Relaxed structures from a DFT study of Cl on O's site in a stack of orthorhombic Hf0.5Zr0.5O2 between TiN(111) electrodes

They can include metastable forms and reference structures, such as a clean host or a free molecule. Learned potentials proposed many of the starting structures, and made any amorphous part.

A periodic cell (ClHf36N60O143Ti80Zr36, net moment 1.2 μB), relaxed in r2SCAN:
356
Lattice="15.1531 0 0 0 10.5307 0 -2.4378 1.1262 24.9902" pbc="T T T"
Ti 11.78 0.096 -0.002
Ti 8.758 0.161 -0.001
Ti 1.103 2.767 0.043
Ti 10.163 2.776 0.016
Ti 4.087 2.856 0.023
Ti 1.101 8.037 0.04
Ti 4.103 8.123 0.014
Ti 10.24 8.101 -0.001
Ti 2.672 0.186 0.084
Ti 2.66 5.445 0.073
N 7.185 1.098 1.048
N 10.223 6.308 0.999
N 1.115 1.034 1.143
N 10.255 1.032 1.086
N 4.159 1.095 1.125
N 13.262 1.064 1.095
N 2.603 3.689 1.141
N 5.649 3.735 1.072
N 8.695 3.709 1.058
N 11.728 3.678 1.065
N 14.745 3.68 1.1
N 1.118 6.302 1.141
N 13.244 6.309 1.073
N 4.148 6.356 1.122
N 7.177 6.356 1.063
N 11.747 8.93 1.095
N 2.606 8.956 1.144
N 5.658 8.994 1.095
N 8.697 8.952 1.067
N 14.758 8.952 1.123
Ti 10.218 4.594 2.245
Ti 8.694 7.202 2.225
Ti 8.695 1.943 2.262
Ti 11.742 1.939 2.267
Ti 14.749 1.931 2.325
Ti 2.622 1.959 2.335
Ti 5.657 1.965 2.273
Ti 1.118 4.571 2.33
Ti 4.147 4.588 2.319
Ti 7.187 4.566 2.255
Ti 13.249 4.55 2.279
Ti 2.624 7.22 2.337
Ti 5.665 7.235 2.265
Ti 11.738 7.204 2.261
Ti 14.749 7.189 2.323
Ti 1.106 9.841 2.333
Ti 7.188 9.844 2.261
Ti 10.221 9.849 2.302
Ti 13.249 9.812 2.296
Ti 4.161 9.855 2.321
N 5.674 0.207 3.517
N 8.711 0.189 3.502
N 11.736 0.183 3.532
N 7.19 2.823 3.497
N 10.224 2.817 3.506
N 13.238 2.82 3.544
N 11.727 5.447 3.509
N 5.671 5.469 3.511
N 8.713 5.456 3.483
N 7.195 8.088 3.501
N 10.22 8.073 3.506
N 13.233 8.078 3.547
N 2.624 0.19 3.569
N 14.747 0.192 3.567
N 1.107 2.822 3.577
N 4.145 2.823 3.551
N 2.627 5.449 3.571
N 14.743 5.452 3.557
N 1.103 8.088 3.574
N 4.145 8.087 3.55
Ti 7.205 1.047 4.708
Ti 8.707 3.699 4.713
Ti 7.204 6.314 4.704
Ti 10.212 6.347 4.742
Ti 8.702 8.956 4.723
Ti 1.121 1.064 4.84
Ti 4.144 1.06 4.794
Ti 10.213 1.078 4.756
Ti 13.213 1.052 4.797
Ti -0.402 3.712 4.794
Ti 2.664 3.707 4.811
Ti 5.665 3.692 4.761
Ti 11.716 3.7 4.78
Ti 1.117 6.332 4.827
Ti 4.146 6.32 4.793
Ti 13.212 6.314 4.786
Ti -0.412 8.977 4.792
Ti 2.644 8.975 4.808
Ti 5.671 8.96 4.755
Ti 11.717 8.966 4.795
N 8.71 1.921 5.929
N 5.708 1.955 5.944
N 7.232 4.585 5.887
N 10.212 4.554 5.928
N 5.703 7.216 5.931
N 8.703 7.191 5.928
N 10.204 9.821 5.938
N 4.175 9.857 5.946
N 7.197 9.871 5.91
N -0.428 1.946 6.001
N 2.653 1.919 6.012
N 11.723 1.969 5.971
N 1.096 4.589 5.993
N 4.174 4.554 5.989
N 13.178 4.609 5.998
N -0.438 7.211 5.994
N 2.633 7.187 5.998
N 11.716 7.229 5.968
N 1.098 9.864 6.006
N 13.174 9.877 6.005
Ti 7.251 2.848 7.014
Ti 5.776 5.41 6.959
Ti 7.228 8.121 7.021
Ti 5.687 10.737 7.028
Ti 1.105 2.849 7.135
Ti 10.213 2.788 7.108
Ti 13.258 2.89 7.104
Ti 2.619 5.366 7.115
Ti 8.731 5.423 7.053
Ti -0.495 5.455 7.133
Ti 11.631 5.522 7.102
Ti 1.071 8.133 7.122
Ti 10.204 8.054 7.109
Ti 4.186 8.167 7.053
Ti 13.243 8.151 7.099
Ti -0.502 10.72 7.134
Ti 8.706 10.676 7.061
Ti 11.621 10.792 7.109
Ti 4.221 2.807 7.155
Ti 2.69 10.644 7.181
O 5.838 3.71 8.174
O 5.793 8.995 8.159
O 1.246 1.157 8.336
O 1.228 6.438 8.349
O -0.53 3.56 8.415
O -0.572 8.824 8.425
O 8.697 8.859 8.446
O 4.249 0.945 8.502
O 9.948 1.01 8.505
O 8.713 3.585 8.451
O 9.948 6.276 8.504
Cl 4.436 6.38 8.763
Zr 2.658 2.321 9.576
Zr 10.463 4.469 9.584
Zr 0.702 4.791 9.576
Zr 2.492 7.742 9.612
Zr 10.447 9.73 9.587
Zr 0.655 10.091 9.583
Zr 8.131 1.808 9.708
Zr 8.104 7.091 9.713
Zr 13.109 1.684 9.839
Zr 13.113 6.958 9.826
Zr 4.835 9.757 9.792
Zr 5.025 4.222 9.964
O 6.656 0.564 10.611
O 6.689 5.8 10.628
O 11.723 3.168 10.71
O 6.605 8.414 10.689
O 11.708 8.434 10.704
O 11.702 0.529 10.827
O 6.662 3.113 10.76
O 11.719 5.797 10.824
O 1.781 0.773 11.021
O 1.354 3.322 10.995
O 1.797 6.046 11.008
O 9.2 3.095 11.131
O -0.795 5.523 11.097
O 9.198 5.744 11.095
O 9.176 8.355 11.131
O 1.246 8.632 11.06
O -0.822 10.79 11.124
O 9.177 11.004 11.096
O 3.957 8.168 11.191
O 3.996 2.827 11.256
O 14.026 2.779 11.435
O 13.973 8.006 11.494
O 4.436 5.371 11.652
O 4.412 10.666 11.66
Hf 7.736 9.706 11.919
Hf 12.9 4.386 12.046
Hf 7.792 4.465 11.969
Hf 5.52 7.07 11.992
Hf 10.581 7.088 12.047
Hf 5.561 1.758 12.063
Hf 10.574 1.821 12.054
Hf 12.885 9.649 12.059
Hf 0.476 1.816 12.221
Hf 2.708 4.459 12.169
Hf 0.463 7.062 12.235
Hf 2.695 9.725 12.175
O 6.903 5.927 13.236
O 6.457 8.546 13.245
O 6.912 0.631 13.256
O 11.9 0.6 13.325
O 11.521 3.244 13.296
O 6.478 3.287 13.274
O 11.91 5.87 13.315
O 11.508 8.511 13.301
O 1.439 3.17 13.483
O 1.767 5.79 13.491
O 1.439 8.424 13.501
O 1.772 11.071 13.5
O 8.851 9.243 13.732
O 9.53 1.349 13.804
O 8.866 3.983 13.751
O 9.533 6.607 13.797
O -0.6 1.278 13.941
O -1.249 3.956 13.869
O 3.776 3.951 13.944
O 4.536 6.673 13.907
O -1.255 9.228 13.885
O 3.771 9.222 13.948
O 4.555 1.4 13.953
O -0.598 6.537 13.956
Zr 5.466 4.862 14.546
Zr 7.843 7.497 14.55
Zr 7.847 2.228 14.578
Zr 12.894 2.19 14.633
Zr 10.522 4.833 14.599
Zr 12.895 7.465 14.629
Zr 5.456 10.107 14.57
Zr 10.496 10.091 14.596
Zr 2.843 2.169 14.736
Zr 2.844 7.428 14.737
Zr 0.397 4.783 14.764
Zr 0.401 10.055 14.763
O 6.487 3.482 15.848
O 6.875 6.096 15.844
O 6.488 8.739 15.844
O 6.873 0.833 15.859
O 11.885 0.836 15.906
O 11.528 3.469 15.883
O 11.887 6.103 15.896
O 11.524 8.736 15.88
O 1.776 0.85 16.018
O 1.438 3.472 16.04
O 1.771 6.116 16.016
O 1.432 8.74 16.047
O 8.883 2.812 16.346
O 8.882 8.08 16.33
O -1.223 2.794 16.418
O 4.447 5.428 16.351
O 9.505 5.424 16.378
O -1.23 8.056 16.425
O 4.456 10.681 16.381
O 9.495 10.697 16.377
O 3.83 2.801 16.465
O -0.614 5.426 16.504
O 3.834 8.071 16.458
O -0.616 10.695 16.5
Hf 5.512 1.884 17.105
Hf 10.523 1.89 17.146
Hf 7.835 4.514 17.128
Hf 5.513 7.147 17.095
Hf 10.522 7.16 17.13
Hf 7.828 9.784 17.127
Hf 2.814 4.538 17.221
Hf 12.867 4.511 17.176
Hf 2.811 9.797 17.226
Hf 12.862 9.777 17.177
Hf 0.427 1.888 17.267
Hf 0.425 7.155 17.27
O 6.508 3.228 18.403
O 11.512 3.258 18.442
O 6.835 5.872 18.421
O 11.863 5.89 18.446
O 6.494 8.498 18.415
O 11.51 8.517 18.436
O 6.836 11.138 18.443
O 1.752 5.811 18.526
O 1.755 11.081 18.523
O 11.857 11.15 18.461
O 1.443 3.185 18.595
O 1.448 8.449 18.597
O 4.45 1.348 18.797
O 4.441 6.609 18.77
O 9.478 1.38 18.884
O -1.26 3.979 18.923
O 3.833 3.959 18.925
O 8.841 3.991 18.922
O 9.477 6.63 18.864
O -1.259 9.247 18.922
O 3.831 9.227 18.937
O 8.843 9.259 18.884
O -0.616 1.345 19.012
O -0.615 6.611 19.016
Zr 7.838 2.222 19.74
Zr 12.873 2.24 19.729
Zr 5.458 4.866 19.666
Zr 10.483 4.887 19.698
Zr 7.842 7.474 19.702
Zr 12.868 7.508 19.723
Zr 5.446 10.146 19.687
Zr 10.469 10.142 19.712
Zr 2.884 2.162 19.778
Zr 0.387 4.809 19.796
Zr 2.9 7.423 19.78
Zr 0.39 10.074 19.791
O 1.704 0.952 21.041
O 6.435 3.547 20.994
O 11.417 3.543 21.063
O 4.204 5.777 21.108
O 6.77 6.149 21.092
O 1.71 6.215 21.054
O 11.883 6.172 21.065
O 6.428 8.787 21.06
O 11.446 8.816 21.058
O 4.188 11.037 21.133
O 6.74 11.428 21.102
O 11.905 11.442 21.093
O 1.413 3.592 21.245
O 1.402 8.854 21.245
O 8.924 8.205 21.327
O -1.259 2.973 21.414
O 3.873 3.091 21.429
O 9.403 5.621 21.378
O -1.25 8.236 21.411
O 3.863 8.337 21.438
O 9.42 10.91 21.367
O 8.848 2.926 21.472
O -0.712 5.523 21.49
O -0.697 10.79 21.492
Hf 7.892 9.801 22.123
Hf 0.29 1.939 22.182
Hf 5.338 2.001 22.217
Hf 7.877 4.616 22.168
Hf 2.853 4.742 22.233
Hf 0.28 7.189 22.194
Hf 5.355 7.228 22.215
Hf 2.833 9.968 22.222
Hf 10.487 2.011 22.266
Hf 12.797 4.64 22.277
Hf 10.469 7.26 22.273
Hf 12.821 9.889 22.259
O 12.214 3.047 23.63
O 4.606 5.69 23.608
O 11.085 5.661 23.592
O 12.237 8.32 23.629
O 10.979 10.956 23.629
O 4.75 11.074 23.648
O 6.359 3.065 23.655
O 1.639 5.763 23.667
O 1.635 11.043 23.655
O 7.779 11.009 23.765
O 0.207 3.065 23.854
O 0.221 8.343 23.854
Ti 10.787 3.942 24.917
Ti 4.735 4.022 24.919
Ti 9.324 6.519 24.915
Ti 6.205 6.593 24.92
Ti 10.848 9.215 24.935
Ti 4.688 9.293 24.917
Ti 3.216 1.313 24.979
Ti 12.331 1.314 24.966
Ti 3.232 6.612 24.962
Ti 12.349 6.585 24.953

A periodic cell (ClHf36N60O143Ti80Zr36, net moment 1.1 μB), relaxed in r2SCAN:
356
Lattice="15.1531 0 0 0 10.5307 0 -2.4378 1.1262 24.9902" pbc="T T T"
Ti 11.767 0.095 0.001
Ti 8.744 0.161 0.003
Ti 1.088 2.762 0.043
Ti 10.152 2.774 0.017
Ti 4.074 2.857 0.02
Ti 1.09 8.038 0.038
Ti 4.091 8.127 0.012
Ti 10.226 8.101 -0.001
Ti 2.657 0.185 0.083
Ti 2.644 5.442 0.07
N 7.17 1.097 1.05
N 10.21 6.306 1
N 1.103 1.033 1.144
N 10.241 1.029 1.091
N 4.144 1.094 1.125
N 13.249 1.064 1.096
N 2.589 3.685 1.137
N 5.636 3.733 1.073
N 8.683 3.707 1.06
N 11.717 3.676 1.065
N 14.731 3.677 1.101
N 1.101 6.3 1.138
N 13.23 6.307 1.072
N 4.134 6.355 1.118
N 7.163 6.358 1.062
N 11.732 8.929 1.096
N 14.744 8.95 1.123
N 2.592 8.954 1.142
N 5.645 8.995 1.096
N 8.682 8.952 1.071
Ti 10.205 4.59 2.241
Ti 8.684 7.202 2.223
Ti 8.678 1.942 2.264
Ti 11.728 1.937 2.272
Ti 14.737 1.928 2.327
Ti 2.609 1.959 2.337
Ti 5.645 1.967 2.273
Ti 13.235 4.548 2.279
Ti 1.106 4.567 2.329
Ti 4.131 4.584 2.317
Ti 7.173 4.569 2.251
Ti 2.607 7.218 2.331
Ti 5.65 7.24 2.26
Ti 11.725 7.203 2.261
Ti 14.733 7.19 2.321
Ti 1.093 9.841 2.33
Ti 7.17 9.845 2.266
Ti 10.205 9.845 2.306
Ti 13.234 9.814 2.297
Ti 4.146 9.85 2.319
N 5.655 0.21 3.518
N 8.693 0.19 3.508
N 11.72 0.18 3.537
N 7.175 2.821 3.495
N 10.211 2.811 3.506
N 13.226 2.814 3.543
N 11.713 5.443 3.51
N 5.656 5.467 3.503
N 8.7 5.456 3.48
N 4.132 8.087 3.546
N 7.18 8.093 3.501
N 10.204 8.074 3.509
N 13.219 8.076 3.547
N 2.609 0.189 3.572
N 14.734 0.189 3.57
N 1.094 2.818 3.576
N 4.131 2.82 3.552
N 2.611 5.448 3.564
N 14.73 5.447 3.557
N 1.087 8.086 3.569
Ti 7.188 1.036 4.731
Ti 8.702 3.698 4.705
Ti 7.176 6.326 4.7
Ti 10.201 6.348 4.731
Ti 8.68 8.966 4.731
Ti 13.193 1.044 4.805
Ti 1.11 1.064 4.848
Ti 4.124 1.06 4.792
Ti 10.195 1.075 4.759
Ti -0.417 3.705 4.794
Ti 2.638 3.705 4.806
Ti 5.646 3.694 4.753
Ti 11.706 3.695 4.781
Ti 1.106 6.329 4.816
Ti 4.133 6.309 4.768
Ti 13.195 6.31 4.788
Ti -0.429 8.975 4.79
Ti 2.623 8.973 4.801
Ti 5.654 8.972 4.768
Ti 11.711 8.957 4.792
N 7.225 4.575 5.849
N 8.697 1.921 5.931
N 10.205 4.54 5.93
N 5.681 7.228 5.926
N 8.681 7.203 5.923
N 4.157 9.846 5.948
N 7.158 9.868 5.926
N -0.441 1.944 6.006
N 2.643 1.917 6.022
N 5.694 1.957 5.95
N 11.711 1.964 5.973
N 1.081 4.583 5.989
N 4.158 4.556 5.996
N 13.171 4.6 5.997
N -0.449 7.207 5.989
N 2.615 7.194 5.976
N 11.705 7.225 5.959
N 10.178 9.823 5.953
N 1.088 9.863 6.014
N 13.161 9.87 6.008
Ti 5.798 5.425 6.943
Ti 7.25 2.871 7.006
Ti 8.703 5.427 7.032
Ti 4.149 8.123 7.024
Ti 7.224 8.146 7.019
Ti 5.638 10.759 7.039
Ti 1.097 2.844 7.141
Ti 10.206 2.755 7.116
Ti 13.249 2.887 7.11
Ti -0.5 5.448 7.13
Ti 2.594 5.39 7.097
Ti 11.627 5.513 7.089
Ti 10.207 8.034 7.109
Ti 1.061 8.131 7.125
Ti 13.23 8.145 7.096
Ti -0.516 10.718 7.133
Ti 8.641 10.68 7.089
Ti 11.6 10.781 7.115
Ti 4.22 2.797 7.157
Ti 2.703 10.614 7.217
O 7.201 6.352 8.148
O 5.831 3.734 8.165
O 1.247 1.148 8.335
O -0.537 3.559 8.425
O 8.71 3.607 8.444
O 1.225 6.444 8.355
O -0.579 8.819 8.421
O 4.275 0.988 8.485
O 9.935 1.008 8.504
O 9.973 6.257 8.48
O 8.73 8.778 8.476
Cl 4.381 6.336 8.734
Zr 2.67 2.305 9.583
Zr 10.479 4.451 9.57
Zr 0.712 4.791 9.573
Zr 2.533 7.774 9.587
Zr 10.472 9.737 9.578
Zr 0.644 10.093 9.58
Zr 8.121 1.798 9.697
Zr 4.97 9.78 9.747
Zr 13.121 1.688 9.84
Zr 13.121 6.97 9.83
Zr 8.128 7.075 9.789
Zr 5.014 4.217 9.96
O 6.622 8.441 10.635
O 6.673 0.576 10.662
O 11.729 3.171 10.715
O 6.705 5.82 10.735
O 11.706 8.433 10.715
O 11.715 0.534 10.829
O 6.658 3.123 10.762
O 11.732 5.796 10.816
O 1.779 0.775 11.012
O 1.36 3.324 10.993
O 1.806 6.056 10.995
O 1.279 8.643 11.044
O 9.197 3.085 11.136
O -0.786 5.532 11.092
O 9.216 5.732 11.089
O -0.814 10.797 11.133
O 9.195 10.989 11.099
O 3.991 8.18 11.167
O 9.166 8.328 11.21
O 3.992 2.838 11.273
O 14.034 2.784 11.438
O 13.996 8.026 11.474
O 4.425 5.388 11.636
O 4.4 10.704 11.58
Hf 7.757 9.72 11.942
Hf 12.912 4.388 12.045
Hf 7.795 4.455 11.994
Hf 5.514 7.074 12.005
Hf 5.561 1.766 12.068
Hf 10.578 1.823 12.052
Hf 10.607 7.079 12.07
Hf 2.728 9.737 12.144
Hf 12.893 9.655 12.065
Hf 0.486 1.818 12.221
Hf 2.713 4.465 12.165
Hf 0.482 7.074 12.222
O 6.476 8.54 13.232
O 6.911 0.628 13.276
O 11.909 0.6 13.329
O 11.533 3.244 13.298
O 6.491 3.282 13.287
O 6.909 5.917 13.283
O 11.924 5.867 13.319
O 11.525 8.508 13.31
O 1.446 3.177 13.483
O 1.777 5.8 13.486
O 1.455 8.434 13.49
O 1.791 11.075 13.489
O 9.538 1.349 13.805
O 8.881 3.98 13.764
O 9.546 6.604 13.806
O 8.855 9.253 13.767
O -0.586 1.281 13.942
O 4.553 1.387 13.939
O -1.239 3.959 13.871
O 3.789 3.954 13.94
O -0.586 6.542 13.943
O 4.54 6.671 13.905
O -1.239 9.23 13.883
O 3.799 9.222 13.915
Zr 7.86 2.225 14.591
Zr 12.905 2.192 14.633
Zr 10.535 4.829 14.608
Zr 5.476 4.861 14.565
Zr 7.853 7.492 14.558
Zr 12.915 7.467 14.639
Zr 5.467 10.107 14.581
Zr 10.509 10.094 14.607
Zr 2.852 2.174 14.73
Zr 2.85 7.436 14.728
Zr 0.409 4.789 14.758
Zr 0.421 10.06 14.753
O 6.501 8.739 15.845
O 6.883 0.836 15.872
O 11.897 0.839 15.911
O 6.501 3.484 15.859
O 11.542 3.469 15.887
O 6.887 6.102 15.867
O 11.899 6.104 15.899
O 11.539 8.74 15.886
O 1.788 0.853 16.013
O 1.447 3.475 16.039
O 1.785 6.12 16.012
O 1.445 8.742 16.041
O 8.894 8.078 16.342
O -1.212 2.795 16.42
O 8.896 2.814 16.355
O 4.458 5.431 16.359
O 9.518 5.423 16.386
O -1.217 8.057 16.429
O 3.849 8.079 16.445
O 4.465 10.685 16.38
O 9.508 10.7 16.386
O 3.844 2.804 16.459
O -0.603 5.43 16.499
O -0.601 10.694 16.498
Hf 5.523 1.889 17.112
Hf 7.848 4.518 17.139
Hf 5.521 7.151 17.103
Hf 10.534 7.163 17.134
Hf 7.841 9.784 17.132
Hf 10.535 1.892 17.152
Hf 2.823 4.538 17.22
Hf 12.881 4.512 17.179
Hf 2.82 9.799 17.225
Hf 12.877 9.782 17.18
Hf 0.437 1.889 17.264
Hf 0.439 7.155 17.27
O 6.52 3.228 18.412
O 11.524 3.26 18.445
O 6.844 5.872 18.436
O 11.876 5.892 18.45
O 6.505 8.499 18.419
O 11.522 8.519 18.439
O 1.762 5.813 18.523
O 1.766 11.084 18.521
O 6.846 11.137 18.45
O 11.868 11.152 18.466
O 1.453 3.186 18.594
O 1.46 8.452 18.595
O 4.458 1.349 18.797
O 4.448 6.612 18.773
O 9.49 1.384 18.889
O -1.248 3.98 18.925
O 3.844 3.959 18.923
O 8.852 3.992 18.93
O 9.488 6.632 18.868
O -1.248 9.248 18.926
O 3.843 9.227 18.932
O 8.853 9.261 18.891
O -0.606 1.347 19.011
O -0.604 6.613 19.014
Zr 7.85 2.222 19.748
Zr 12.883 2.24 19.732
Zr 5.466 4.867 19.672
Zr 10.495 4.89 19.702
Zr 7.854 7.474 19.708
Zr 12.877 7.508 19.723
Zr 5.455 10.146 19.69
Zr 10.479 10.144 19.716
Zr 2.893 2.164 19.778
Zr 0.397 4.811 19.796
Zr 2.909 7.426 19.783
Zr 0.402 10.076 19.791
O 1.713 0.954 21.04
O 6.444 3.55 21.003
O 11.425 3.544 21.063
O 4.21 5.782 21.109
O 1.718 6.216 21.053
O 6.777 6.153 21.099
O 11.892 6.174 21.069
O 6.437 8.789 21.065
O 11.454 8.817 21.057
O 4.194 11.04 21.131
O 6.745 11.43 21.105
O 11.913 11.443 21.1
O 1.419 3.593 21.247
O 1.41 8.856 21.246
O 8.933 8.207 21.333
O -1.253 2.973 21.417
O 3.881 3.097 21.428
O 9.41 5.626 21.377
O -1.244 8.235 21.413
O 3.872 8.344 21.438
O 9.424 10.915 21.367
O 8.856 2.93 21.479
O -0.704 5.523 21.49
O -0.687 10.79 21.49
Hf 7.9 9.805 22.126
Hf 0.299 1.94 22.183
Hf 5.342 2.001 22.216
Hf 7.886 4.622 22.17
Hf 2.859 4.746 22.235
Hf 0.289 7.188 22.195
Hf 5.361 7.232 22.218
Hf 2.84 9.973 22.226
Hf 10.496 2.015 22.272
Hf 12.804 4.64 22.278
Hf 10.479 7.265 22.279
Hf 12.832 9.885 22.255
O 12.203 3.044 23.628
O 4.598 5.692 23.607
O 11.081 5.657 23.592
O 12.222 8.319 23.625
O 10.958 10.961 23.637
O 4.733 11.076 23.647
O 6.346 3.061 23.663
O 1.627 5.763 23.662
O 1.624 11.045 23.652
O 7.764 11.01 23.768
O 0.196 3.063 23.854
O 0.209 8.343 23.854
Ti 10.775 3.938 24.918
Ti 4.724 4.023 24.92
Ti 9.309 6.519 24.915
Ti 6.191 6.589 24.924
Ti 10.832 9.214 24.934
Ti 4.675 9.293 24.921
Ti 3.204 1.311 24.981
Ti 12.318 1.307 24.967
Ti 3.219 6.607 24.962
Ti 12.334 6.581 24.955
